Relaxed structures from a DFT study of a regular Zr-O bond near the interface of amorphous ZrO2 on amorphous SiO2

They can include metastable forms and reference structures, such as a clean host or a free molecule. Learned potentials proposed many of the starting structures, and made any amorphous part.

A reaction's end (H2O151Si35Zr40), relaxed in r2SCAN:
228
Lattice="11 0 0 0 11 0 0 0 24.5741" pbc="T T T"
O 7.071 3.691 0.103
Zr 8.08 7.365 0.126
Si 8.037 2.372 0.205
Zr 3.328 10.773 0.235
O 0.807 8.704 0.538
O 1.272 3.277 0.553
O 7.084 1.239 0.923
Zr 4.371 7.587 0.904
O 9.35 2.795 1.096
Zr 10.653 4.628 1.16
O 1.637 0.293 1.282
O 6.287 8.01 1.251
Zr 10.825 10.371 1.344
O 9.064 8.723 1.418
O 8.757 5.829 1.46
Zr 7.283 10.091 1.501
O 4.005 0.875 1.896
O 3.414 9.246 1.926
O 9.065 0.134 2.061
Zr 2.271 2.14 2.119
O 0.651 5.917 2.304
O 4.19 3.347 2.528
O 3.478 6.679 2.486
Zr 5.692 1.948 2.783
O 0.239 1.544 2.982
O 7.422 3.001 3.003
O 0.235 9.151 3.015
O 5.878 10.798 2.969
Zr 9.297 1.902 3.169
O 9.844 4.144 3.248
Zr 7.9 4.989 3.154
Zr 1.7 7.669 3.233
O 7.56 9.116 3.339
O 1.656 3.577 3.442
Zr 9.377 8.294 3.457
Zr 3.755 10.456 3.546
O 5.966 5.445 3.64
Zr 3.948 5.032 3.717
O 2.604 1.043 4.003
O 8.363 6.625 4.333
Zr 0.383 5.045 4.381
O 8.21 0.6 4.451
O 10.938 7.147 4.487
O 2.757 8.78 4.532
O 2.212 6.024 4.635
O 5.364 1.698 4.716
Zr 6.752 10.072 4.931
Zr 1.161 2.026 5.073
O 4.757 10.138 5.243
O 10.006 2.347 5.266
O 3.825 3.823 5.38
O 9.253 9.088 5.403
O 7.628 4.363 5.487
O 6.216 8.125 5.516
O 0.284 0.159 5.593
O 4.507 6.215 5.639
Zr 6.564 6.155 5.707
O 1.247 3.919 5.875
O 10.166 5.312 6.101
Zr 9.239 0.379 6.179
Zr 4.193 8.316 6.186
Zr 9.839 7.305 6.328
Zr 4.402 2.165 6.46
Zr 9.057 3.626 6.654
Zr 2.768 5.131 6.698
O 2.345 1.57 6.772
O 7.384 10.592 6.833
O 8.042 6.716 7.125
Zr 1.015 10.09 7.082
O 0.512 8.091 7.178
O 2.922 9.653 7.211
O 8.372 1.833 7.279
O 4.902 0.495 7.588
O 3.202 6.999 7.564
O 5.888 2.839 7.716
O 10.105 10.526 7.903
O 3.385 3.673 8.035
O 5.114 8.747 7.976
O 0.074 3.033 8.087
O 1.219 5.541 8.081
O 5.785 5.739 8.215
Zr 6.771 0.921 8.367
O 8.794 4.181 8.62
O 1.531 0.022 8.836
Zr 1.734 2.109 8.829
Zr 1.667 7.385 8.91
Zr 3.826 10.414 8.969
Zr 7.733 5.996 9.055
Zr 10.841 4.632 9.315
O 9.755 6.481 9.306
Zr 5.083 3.963 9.354
Zr 4.888 7.419 9.42
O 3.527 1.445 9.641
O 3.147 8.557 9.728
O 0.358 8.789 9.702
O 8.479 1.03 9.802
O 5.99 10.473 9.769
O 6.94 7.604 9.931
Zr 10.358 10.707 9.881
O 3.716 5.842 10.038
O 6.046 2.2 10.195
O 6.861 4.61 10.316
O 0.22 1.461 10.386
O 1.463 3.66 10.42
Zr 8.041 2.885 10.626
O 1.016 6.26 10.62
O 9.085 9.287 10.781
O 9.863 3.819 11.037
Zr 10.315 7.575 11.002
Zr 7.053 9.402 11.095
O 4.057 3.681 11.216
O 5.074 8.376 11.43
O 3.719 10.622 11.467
Zr 4.292 1.689 11.57
Zr 2.622 5.113 11.579
H 1.53 10.634 11.659
O 0.598 10.418 11.833
Zr 0.268 2.685 11.986
O 8.907 6.599 12.106
H 0.614 9.536 12.278
Si 4.142 9.337 12.353
O 7.389 10.847 12.373
O 2.385 1.892 12.476
O 8.083 2.351 12.523
O 0.312 7.935 12.71
O 5.59 1.646 13.048
O 0.972 4.326 13.149
Si 7.141 1.204 13.196
O 3.444 5.956 13.196
O 7.218 8.22 13.152
O 2.903 8.7 13.197
Si 8.341 7.075 13.519
O 5.17 9.793 13.56
O 0.265 1.773 13.782
Si 1.832 1.431 13.956
O 2.085 10.887 14.231
Si 0.031 7.648 14.274
Si 6.127 8.721 14.299
O 9.592 4.195 14.434
O 7.663 5.911 14.408
O 9.431 7.834 14.465
Si 0.187 4.599 14.584
Si 4.289 6.094 14.555
O 5.311 7.371 14.596
Si 2.334 9.356 14.583
O 7.529 0.966 14.749
O 5.047 4.669 14.774
O 0.409 6.18 14.793
O 2.686 2.249 15.043
O 0.947 8.701 15.079
Si 8.366 4.784 15.343
O 7.005 9.438 15.456
O 3.393 9.265 15.794
O 7.184 3.825 15.934
O 3.438 6.324 15.936
Si 7.641 10.888 15.926
O 0.637 3.891 15.963
Si 5.564 3.949 16.135
O 4.876 2.5 16.406
Si 3.327 2.045 16.515
O 9.169 10.889 16.49
O 9.125 5.442 16.608
O 3.061 0.54 17.014
O 0.247 1.46 17.029
O 6.768 0.342 17.203
Si 3.338 9.98 17.246
Si 0.835 2.977 17.277
O 5.048 4.864 17.394
Si 4.187 6.254 17.38
O 2.438 2.949 17.529
O 5.301 7.409 17.61
Si 9.97 0.674 17.668
O 4.727 9.911 17.989
Si 8.913 5.743 18.173
O 2.337 9.143 18.198
O 9.107 1.828 18.45
O 7.61 6.612 18.368
Si 6.157 10.447 18.383
O 3.092 6.541 18.539
O 0.106 3.514 18.628
O 10.184 6.565 18.713
O 7.016 9.107 18.698
Si 6.436 7.592 18.751
O 10.364 10.607 18.823
O 8.666 4.372 18.986
Si 9.651 3.134 19.26
Si 2.587 7.927 19.255
O 6.002 0.337 19.699
O 1.201 7.629 19.957
Si 10.663 7.242 20.09
O 5.906 7.19 20.231
Si 9.882 10.215 20.324
O 3.628 8.401 20.419
O 9.851 8.604 20.44
O 8.41 10.778 20.668
Si 7.015 0.542 20.919
O 9.677 2.897 20.876
O 7.211 2.126 21.055
O 10.487 6.163 21.294
Si 4.731 7.574 21.281
O 10.907 10.904 21.373
Si 8.383 2.884 21.862
O 3.983 6.267 21.876
O 7.839 4.354 22.245
O 6.302 10.98 22.247
O 5.42 8.493 22.45
Si 0.431 0.336 22.831
O 1.006 1.869 22.805
Si 10.702 6.574 22.85
O 1.073 7.496 22.805
O 2.619 4.101 22.942
O 5.225 4.213 22.889
Si 3.896 5.136 23.054
O 1.718 10.276 23.145
Si 6.146 9.726 23.224
O 8.592 2.074 23.264
O 9.466 7.464 23.331
Si 6.705 4.627 23.385
Si 2.012 2.796 23.702
Si 1.612 8.676 23.737
O 6.759 6.164 23.802
O 10.812 5.333 23.891
O 10.432 0.041 24.04
O 7.533 9.35 23.971
O 3.203 8.626 24.054
O 3.153 1.782 24.257
O 3.913 5.918 24.462
O 5.291 10.218 24.534

A reaction's end (H2O151Si35Zr40), relaxed in r2SCAN:
228
Lattice="11 0 0 0 11 0 0 0 24.5741" pbc="T T T"
O 7.038 3.717 0.066
Zr 8.046 7.375 0.093
Si 7.99 2.393 0.182
Zr 3.29 10.787 0.224
O 1.221 3.293 0.54
O 0.757 8.731 0.517
O 7.021 1.277 0.915
Zr 4.32 7.597 0.901
O 9.301 2.817 1.075
Zr 10.613 4.654 1.156
O 6.238 8.008 1.207
O 1.599 0.309 1.258
Zr 10.779 10.396 1.334
O 9.027 8.747 1.38
O 8.713 5.879 1.483
Zr 7.238 10.098 1.47
O 3.959 0.892 1.883
O 3.363 9.261 1.929
O 9.003 0.157 2.012
Zr 2.221 2.148 2.094
O 0.626 5.919 2.301
O 4.149 3.373 2.514
O 3.432 6.7 2.493
Zr 5.651 1.964 2.727
O 5.81 10.792 2.946
O 0.175 1.507 2.957
O 7.367 3.04 2.989
O 0.19 9.16 2.997
Zr 9.24 1.921 3.135
O 9.8 4.16 3.235
Zr 7.863 5.018 3.178
Zr 1.657 7.69 3.256
O 7.498 9.106 3.288
O 1.575 3.551 3.436
Zr 9.322 8.286 3.409
Zr 3.699 10.47 3.545
Zr 3.94 5.061 3.703
O 5.934 5.486 3.658
O 2.543 1.046 3.965
O 8.156 0.609 4.389
Zr 0.343 5.04 4.381
O 8.322 6.651 4.359
O 10.9 7.15 4.456
O 2.174 6.011 4.638
O 2.708 8.801 4.566
O 5.352 1.703 4.667
Zr 6.673 10.089 4.871
Zr 1.105 2.011 5.046
O 9.966 2.357 5.229
O 9.191 9.112 5.321
O 4.67 10.212 5.288
O 3.845 3.858 5.37
O 7.598 4.402 5.516
O 6.137 8.172 5.516
O 4.462 6.281 5.639
O 0.255 0.163 5.681
Zr 6.514 6.191 5.749
O 1.227 3.901 5.873
Zr 9.178 0.365 6.114
O 10.142 5.335 6.103
Zr 9.792 7.347 6.291
Zr 4.14 8.398 6.254
Zr 4.429 2.163 6.41
Zr 2.75 5.16 6.645
O 2.388 1.615 6.691
Zr 9.04 3.638 6.668
O 7.244 10.677 6.737
O 8.016 6.79 7.133
O 0.46 8.053 7.174
Zr 0.841 10.105 7.247
O 8.387 1.825 7.257
O 3.148 7.017 7.514
O 2.754 9.696 7.547
O 4.8 0.554 7.704
O 5.901 2.859 7.682
O 9.781 10.279 7.806
O 3.413 3.673 7.998
O 5.07 8.731 8.021
O 0.01 3.073 8.119
O 1.252 5.498 8.101
O 5.812 5.748 8.175
Zr 6.727 0.947 8.312
Zr 1.829 2.263 8.626
O 8.765 4.221 8.626
O 0.824 0.497 8.71
Zr 1.673 7.387 8.858
Zr 7.777 6.048 9.048
Zr 3.926 10.374 9.21
Zr 5.072 4.002 9.346
O 9.792 6.523 9.319
Zr 10.826 4.644 9.354
Zr 4.912 7.353 9.463
O 8.411 1.153 9.748
O 3.346 1.378 9.718
O 0.395 8.908 9.668
O 6.13 10.42 9.656
O 3.199 8.397 9.808
Zr 10.008 10.846 9.77
O 6.955 7.613 9.936
O 3.754 5.755 9.99
O 5.966 2.224 10.207
O 6.83 4.663 10.328
O 1.389 3.547 10.425
H 1.46 9.696 10.467
O 1.048 6.254 10.593
Zr 7.962 2.963 10.693
O 9.056 9.299 10.778
O 2.136 10.353 10.755
H 1.641 0.148 10.999
O 9.835 3.762 11.035
Zr 10.384 7.655 11.017
Zr 7.024 9.398 11.136
O 10.905 0.921 11.172
O 4.022 3.709 11.225
O 5.143 8.284 11.499
O 4.373 10.665 11.516
Zr 4.297 1.747 11.638
Zr 2.594 5.107 11.609
Zr 0.224 2.636 12.049
O 8.953 6.606 12.026
O 7.366 10.919 12.322
Si 4.306 9.333 12.428
O 2.382 1.833 12.502
O 8 2.42 12.578
O 0.402 7.821 12.691
Si 7.105 1.22 13.233
O 5.561 1.703 13.15
O 1.056 4.332 13.156
O 3.497 5.968 13.179
O 7.3 8.198 13.18
O 2.969 8.797 13.152
Si 8.412 7.022 13.468
O 5.288 9.722 13.688
O 0.309 1.911 13.929
Si 1.844 1.444 14.009
O 1.941 10.882 14.245
O 7.726 5.83 14.311
Si 0.106 7.571 14.253
O 9.675 4.156 14.443
O 9.503 7.747 14.43
Si 6.243 8.637 14.382
Si 2.325 9.371 14.535
Si 0.273 4.552 14.609
Si 4.34 6.053 14.551
O 5.417 7.286 14.643
O 7.549 0.888 14.752
O 5.061 4.607 14.759
O 0.483 6.129 14.837
O 2.792 2.203 15.058
O 0.997 8.634 15.058
Si 8.42 4.752 15.308
O 7.141 9.347 15.528
O 3.405 9.294 15.73
O 7.233 3.796 15.899
O 3.482 6.296 15.925
Si 7.738 10.833 15.941
O 0.711 3.873 16.008
Si 5.615 3.907 16.12
O 4.96 2.45 16.431
O 9.281 10.889 16.449
Si 3.406 2.014 16.543
O 9.126 5.463 16.575
O 3.106 0.524 17.057
O 0.349 1.437 17.065
O 6.902 0.285 17.243
Si 3.384 9.953 17.201
Si 0.922 2.957 17.317
O 5.093 4.827 17.373
Si 4.215 6.207 17.376
O 2.529 2.94 17.549
O 5.322 7.358 17.649
Si 10.049 0.656 17.66
O 4.811 9.859 17.863
Si 8.944 5.726 18.15
O 2.396 9.101 18.151
O 9.182 1.809 18.435
O 7.629 6.559 18.41
Si 6.203 10.39 18.371
O 3.1 6.487 18.522
O 0.188 3.482 18.672
O 10.211 6.559 18.685
Si 6.453 7.534 18.792
O 7.031 9.048 18.752
O 10.392 10.572 18.815
O 8.733 4.341 18.944
Si 2.611 7.89 19.216
Si 9.71 3.111 19.258
O 5.978 0.285 19.677
O 1.221 7.624 19.929
Si 10.683 7.234 20.066
O 5.918 7.13 20.272
Si 9.88 10.199 20.309
O 3.657 8.383 20.369
O 9.866 8.59 20.431
O 8.4 10.757 20.635
Si 7.003 0.521 20.884
O 9.677 2.882 20.876
O 7.206 2.106 20.999
O 10.495 6.159 21.274
Si 4.722 7.562 21.277
O 10.886 10.909 21.364
Si 8.358 2.87 21.828
O 3.935 6.285 21.884
O 7.803 4.341 22.194
O 6.29 10.987 22.225
O 5.383 8.506 22.441
Si 0.404 0.353 22.819
O 0.976 1.886 22.787
Si 10.673 6.591 22.829
O 1.042 7.516 22.791
O 2.581 4.121 22.941
O 5.191 4.224 22.858
Si 3.864 5.146 23.051
O 1.694 10.297 23.134
O 8.539 2.071 23.244
Si 6.111 9.74 23.205
Si 6.678 4.637 23.335
O 9.428 7.478 23.292
Si 1.971 2.814 23.693
O 6.751 6.175 23.737
Si 1.573 8.697 23.725
O 10.769 5.363 23.89
O 10.404 0.066 24.026
O 7.497 9.363 23.955
O 3.164 8.639 24.051
O 3.112 1.806 24.258
O 3.898 5.917 24.467
O 5.258 10.245 24.513

A reaction's end (H2O151Si35Zr40), relaxed in r2SCAN:
228
Lattice="11 0 0 0 11 0 0 0 24.5741" pbc="T T T"
O 7.066 3.687 0.108
Si 8.042 2.377 0.217
Zr 8.068 7.342 0.152
Zr 3.296 10.757 0.241
O 0.772 8.704 0.524
O 1.251 3.269 0.57
O 7.068 1.248 0.925
Zr 4.349 7.586 0.912
O 9.338 2.796 1.13
Zr 10.65 4.628 1.209
O 1.606 0.294 1.282
O 6.266 7.991 1.252
O 9.062 8.728 1.412
Zr 10.797 10.352 1.35
Zr 7.276 10.07 1.496
O 8.747 5.859 1.555
O 3.99 0.864 1.895
O 3.382 9.24 1.944
O 9.039 0.133 2.063
Zr 2.257 2.125 2.119
O 0.67 5.89 2.346
O 4.187 3.358 2.516
O 3.479 6.676 2.508
Zr 5.69 1.946 2.708
O 0.207 1.504 3.032
O 7.406 3.009 3.034
O 0.235 9.119 3.02
O 5.871 10.773 2.952
Zr 9.267 1.891 3.204
O 9.849 4.129 3.301
Zr 7.912 4.99 3.256
Zr 1.706 7.654 3.289
O 7.54 9.062 3.319
O 1.62 3.531 3.463
Zr 9.369 8.254 3.458
Zr 3.758 10.446 3.559
Zr 3.997 5.04 3.72
O 5.985 5.459 3.717
O 2.576 1.006 3.98
Zr 0.393 5.01 4.446
O 8.377 6.619 4.433
O 8.217 0.585 4.463
O 10.95 7.112 4.5
O 5.377 1.675 4.641
O 2.796 8.751 4.578
O 2.232 5.985 4.676
Zr 6.746 10.057 4.898
Zr 1.127 1.984 5.048
O 9.962 2.34 5.332
O 4.745 10.166 5.283
O 3.905 3.849 5.383
O 9.238 9.074 5.358
O 7.649 4.371 5.597
O 6.213 8.147 5.611
O 0.261 0.16 5.704
O 4.515 6.272 5.687
Zr 6.581 6.163 5.847
O 1.306 3.857 5.912
Zr 9.187 0.369 6.242
O 10.188 5.289 6.176
Zr 9.857 7.324 6.336
Zr 4.203 8.372 6.272
Zr 4.496 2.144 6.393
O 2.431 1.551 6.678
Zr 2.843 5.155 6.684
Zr 9.075 3.603 6.782
O 7.298 10.673 6.757
O 8.095 6.797 7.199
O 0.556 8.051 7.159
Zr 0.899 10.122 7.246
O 2.815 9.632 7.404
O 4.86 0.511 7.64
O 8.501 1.771 7.559
O 5.946 2.854 7.629
O 3.296 6.989 7.644
O 9.919 10.215 7.834
O 3.489 3.66 8.017
O 0.029 3.064 8.12
O 1.32 5.491 8.1
O 5.13 8.835 8.1
O 5.931 5.772 8.201
Zr 6.696 0.865 8.418
Zr 1.861 2.28 8.535
O 8.833 4.269 8.726
O 0.989 0.42 8.839
Zr 1.68 7.395 8.867
Zr 3.845 10.344 9.098
Zr 7.872 6.158 9.155
Zr 5.284 3.998 9.322
O 9.903 6.57 9.323
Zr 10.883 4.672 9.366
Zr 4.93 7.403 9.502
O 3.347 1.318 9.617
O 8.045 10.776 9.562
O 0.446 8.88 9.7
O 3.158 8.456 9.809
Zr 10.092 10.676 9.834
O 7.004 7.773 9.917
O 6.398 2.292 10.07
O 3.911 5.725 10.077
O 5.612 10.789 10.086
O 1.433 3.449 10.379
O 6.936 4.788 10.422
O 1.173 6.197 10.607
O 9.789 1.585 10.703
Zr 8.174 3.126 10.835
Zr 7.17 9.613 11.029
O 4.133 3.51 11.063
Zr 10.507 7.63 11.108
O 9.283 9.27 11.121
O 9.982 4.067 11.177
O 5.109 8.408 11.407
Zr 4.263 1.523 11.481
Zr 2.699 4.958 11.527
O 3.446 10.504 11.531
H 1.633 10.683 11.483
O 0.682 10.95 11.576
Zr 0.236 2.534 11.894
O 9 6.625 12.058
O 7.492 0.02 12.371
Si 4.125 9.28 12.361
H 0.413 10.605 12.441
O 2.439 1.879 12.472
O 7.858 2.613 12.683
O 0.499 7.865 12.776
O 5.486 1.584 13.011
O 0.94 4.184 13.111
O 3.474 5.867 13.108
O 7.311 8.283 13.099
Si 7.062 1.302 13.239
O 3.013 8.574 13.317
Si 8.412 7.113 13.463
O 5.217 9.822 13.481
O 0.275 1.684 13.721
Si 1.851 1.37 13.925
O 1.989 10.784 14.127
Si 6.173 8.735 14.212
O 7.702 5.952 14.342
Si 0.12 7.568 14.311
O 9.563 4.17 14.417
O 9.52 7.818 14.433
Si 0.171 4.508 14.533
Si 4.314 6.107 14.468
O 5.35 7.374 14.465
Si 2.362 9.3 14.621
O 5.053 4.681 14.73
O 7.423 1.019 14.79
O 0.444 6.076 14.79
O 2.688 2.125 15.056
O 1.024 8.591 15.176
Si 8.36 4.818 15.305
O 6.999 9.444 15.414
O 3.463 6.391 15.842
O 3.426 9.362 15.831
O 0.593 3.775 15.911
O 7.171 3.876 15.914
Si 7.577 10.9 15.925
Si 5.553 3.979 16.105
O 4.87 2.53 16.386
Si 3.335 2.046 16.535
O 9.105 10.906 16.49
O 9.108 5.476 16.581
O 3.109 0.575 17.132
O 0.241 1.397 17.061
O 6.672 0.307 17.196
Si 0.811 2.93 17.261
O 5.007 4.895 17.347
Si 4.182 6.303 17.304
Si 3.33 10.003 17.312
O 2.417 2.968 17.503
O 5.324 7.426 17.541
Si 9.935 0.64 17.679
O 4.681 9.858 18.12
Si 8.888 5.727 18.153
O 2.276 9.167 18.211
O 7.585 6.587 18.384
Si 6.129 10.423 18.414
O 9.085 1.796 18.469
O 3.085 6.592 18.459
O 0.081 3.49 18.603
O 10.152 6.534 18.729
Si 6.418 7.586 18.727
O 7.019 9.096 18.697
O 10.308 10.555 18.824
O 8.638 4.341 18.942
Si 9.63 3.119 19.248
Si 2.55 7.928 19.238
O 6.016 0.334 19.717
O 1.181 7.565 19.941
Si 10.641 7.202 20.104
O 5.846 7.192 20.194
Si 9.864 10.182 20.341
O 3.569 8.385 20.429
O 9.85 8.573 20.47
O 8.398 10.742 20.716
Si 7.013 0.525 20.949
O 9.665 2.91 20.869
O 7.213 2.107 21.086
O 10.467 6.131 21.316
Si 4.691 7.565 21.268
O 10.898 10.895 21.37
Si 8.384 2.885 21.871
O 3.966 6.25 21.876
O 7.822 4.35 22.247
O 6.279 10.969 22.269
O 5.392 8.48 22.436
Si 0.412 0.329 22.834
O 0.986 1.863 22.814
O 1.05 7.482 22.806
O 5.208 4.204 22.905
Si 10.678 6.561 22.869
O 2.6 4.096 22.959
Si 3.879 5.13 23.063
O 1.702 10.27 23.144
Si 6.118 9.702 23.228
O 8.612 2.089 23.281
O 9.44 7.451 23.341
Si 6.691 4.619 23.39
Si 1.99 2.789 23.715
Si 1.586 8.668 23.732
O 6.752 6.153 23.812
O 10.784 5.338 23.937
O 10.415 0.032 24.044
O 7.505 9.323 23.977
O 3.175 8.618 24.062
O 3.13 1.776 24.274
O 3.897 5.918 24.469
O 5.261 10.191 24.54

A reaction's end (H2O151Si35Zr40), relaxed in r2SCAN:
228
Lattice="11 0 0 0 11 0 0 0 24.5741" pbc="T T T"
O 7.029 3.729 0.075
Zr 8.065 7.374 0.109
Si 7.986 2.407 0.191
Zr 3.304 10.814 0.196
O 1.25 3.271 0.542
O 0.749 8.758 0.508
O 7.024 1.292 0.934
Zr 4.342 7.631 0.885
O 9.31 2.828 1.064
O 1.633 0.331 1.229
Zr 10.643 4.657 1.157
O 6.265 8.01 1.221
Zr 10.803 10.437 1.339
O 9.048 8.764 1.379
O 8.754 5.894 1.501
Zr 7.257 10.109 1.478
O 3.984 0.915 1.871
O 3.365 9.267 1.93
O 9.015 0.171 2.017
Zr 2.244 2.148 2.109
O 0.701 5.902 2.282
O 4.184 3.4 2.536
O 3.491 6.717 2.487
Zr 5.683 1.992 2.739
O 0.202 1.477 2.933
O 7.399 3.068 2.999
O 0.238 9.197 2.988
O 5.843 10.815 2.956
Zr 9.274 1.936 3.134
O 9.849 4.168 3.235
Zr 7.92 5.046 3.222
Zr 1.706 7.715 3.235
O 7.528 9.121 3.298
Zr 9.368 8.323 3.399
O 1.594 3.523 3.459
Zr 3.75 10.476 3.534
Zr 4.012 5.104 3.715
O 5.995 5.517 3.704
O 2.582 1.041 3.979
O 8.199 0.642 4.399
Zr 0.424 5.046 4.366
O 8.39 6.696 4.377
O 10.956 7.169 4.401
O 2.794 8.787 4.546
O 2.233 6.029 4.639
O 5.386 1.727 4.685
Zr 6.735 10.11 4.884
Zr 1.167 2.013 5.081
O 10.051 2.368 5.219
O 9.253 9.163 5.317
O 4.73 10.215 5.277
O 3.892 3.885 5.386
O 7.684 4.441 5.515
O 4.499 6.314 5.643
O 6.199 8.182 5.557
O 0.334 0.183 5.768
Zr 6.571 6.204 5.821
O 1.294 3.908 5.896
Zr 9.259 0.387 6.122
O 10.231 5.371 6.059
Zr 9.867 7.381 6.244
Zr 4.188 8.417 6.227
Zr 4.474 2.2 6.425
Zr 9.153 3.686 6.642
Zr 2.824 5.186 6.672
O 7.337 10.678 6.749
O 2.43 1.635 6.759
O 8.128 6.811 7.145
O 0.526 8.121 7.098
O 8.425 1.895 7.195
Zr 0.848 10.17 7.409
O 2.794 9.677 7.5
O 3.341 7.02 7.626
O 4.894 0.566 7.654
O 5.962 2.889 7.673
O 9.868 10.49 7.893
O 3.478 3.724 8.04
O 5.147 8.861 8.005
O 1.283 5.6 8.056
O 5.917 5.752 8.119
Zr 6.832 1.013 8.249
O 0.104 3.111 8.202
O 8.936 4.298 8.57
Zr 1.884 2.327 8.665
Zr 1.734 7.499 8.811
O 1.012 0.499 8.982
Zr 7.89 6.047 9.053
Zr 3.981 10.388 9.091
Zr 5.228 3.979 9.394
Zr 10.905 4.778 9.399
Zr 4.934 7.396 9.376
O 9.845 6.611 9.451
O 0.527 8.988 9.531
O 8.345 1.083 9.664
O 3.429 1.371 9.677
O 3.258 8.523 9.826
O 6.15 10.439 9.787
O 6.907 7.566 9.868
Zr 10.132 10.896 9.954
O 3.916 5.784 10.062
O 6.018 2.185 10.213
O 7.011 4.575 10.27
O 8.977 9.236 10.299
H 6.27 0.073 10.518
O 1.44 3.693 10.505
O 1.199 6.407 10.534
Zr 8.227 2.84 10.717
O 10.298 1.565 11.055
Zr 10.575 7.897 11.067
O 4.063 3.708 11.237
O 9.851 4.12 11.153
Zr 7.315 8.972 11.317
O 3.965 10.604 11.408
O 5.204 8.297 11.492
Zr 4.208 1.732 11.587
Zr 2.695 5.207 11.571
O 10.713 9.899 11.861
O 8.736 7.23 11.956
Zr 0.244 2.883 12.132
O 7.304 10.79 12.193
Si 4.25 9.308 12.332
O 2.305 1.907 12.462
H 0.351 10.246 12.493
O 7.921 2.333 12.568
O 0.374 7.26 12.795
Si 7.045 1.082 13.143
O 5.491 1.521 13.065
O 2.916 8.705 13.052
O 3.476 5.981 13.236
O 1.037 4.391 13.389
O 7.222 8.311 13.407
Si 8.381 7.16 13.533
O 5.14 9.753 13.658
O 0.254 1.823 13.873
Si 1.8 1.42 13.953
O 7.763 5.81 14.149
O 1.992 10.845 14.087
Si 0.094 7.442 14.355
Si 2.326 9.326 14.438
O 9.503 7.764 14.511
Si 6.047 8.715 14.488
O 9.668 4.159 14.588
Si 4.289 6.047 14.616
O 7.479 0.775 14.678
O 5.335 7.3 14.703
Si 0.256 4.569 14.819
O 5.032 4.611 14.783
O 0.961 8.658 14.939
O 2.724 2.16 15.04
O 0.417 6.125 15.213
Si 8.357 4.804 15.299
O 3.371 9.216 15.667
O 6.915 9.394 15.666
O 7.2 3.805 15.864
O 3.468 6.256 16.018
Si 7.638 10.851 15.971
Si 5.587 3.873 16.12
O 0.657 3.78 16.16
O 4.941 2.402 16.357
Si 3.395 1.945 16.494
O 9.191 10.867 16.459
O 8.879 5.667 16.562
O 3.125 0.439 16.966
O 0.341 1.313 17.111
Si 3.382 9.873 17.144
O 6.838 0.358 17.282
Si 0.936 2.816 17.413
O 5.071 4.736 17.414
Si 4.255 6.154 17.445
O 2.55 2.812 17.574
Si 10.003 0.576 17.679
O 5.436 7.245 17.655
O 4.813 9.77 17.806
O 2.398 9.046 18.116
Si 8.935 5.737 18.167
Si 6.169 10.368 18.36
O 9.169 1.738 18.47
O 3.182 6.489 18.613
O 7.698 6.536 18.739
O 10.258 6.511 18.663
O 7.05 9.048 18.706
O 0.252 3.31 18.798
O 8.809 4.269 18.804
O 10.321 10.47 18.816
Si 6.485 7.533 18.856
Si 2.614 7.892 19.246
Si 9.719 3.042 19.274
O 5.908 0.201 19.703
O 1.211 7.621 19.921
Si 10.682 7.199 20.061
O 5.864 7.223 20.315
Si 9.828 10.143 20.329
O 3.603 8.445 20.422
O 9.84 8.534 20.454
O 8.343 10.695 20.655
Si 6.951 0.475 20.892
O 9.615 2.878 20.888
O 7.162 2.062 20.983
O 10.515 6.127 21.274
Si 4.668 7.608 21.322
O 10.83 10.897 21.362
Si 8.292 2.848 21.827
O 3.893 6.306 21.887
O 7.739 4.322 22.177
O 6.244 10.978 22.251
O 5.347 8.503 22.511
Si 0.383 0.359 22.804
O 0.962 1.892 22.768
Si 10.685 6.581 22.826
O 1.042 7.524 22.79
O 2.558 4.137 22.939
O 5.16 4.251 22.881
Si 3.831 5.17 23.059
O 1.675 10.306 23.105
O 8.491 2.062 23.244
Si 6.11 9.734 23.242
Si 6.653 4.647 23.348
O 9.43 7.455 23.287
Si 1.973 2.807 23.674
Si 1.564 8.718 23.717
O 6.756 6.183 23.753
O 10.793 5.357 23.89
O 10.401 0.092 24.031
O 3.155 8.675 24.047
O 7.513 9.365 23.956
O 3.14 1.795 24.179
O 3.871 5.954 24.466
O 5.279 10.228 24.568
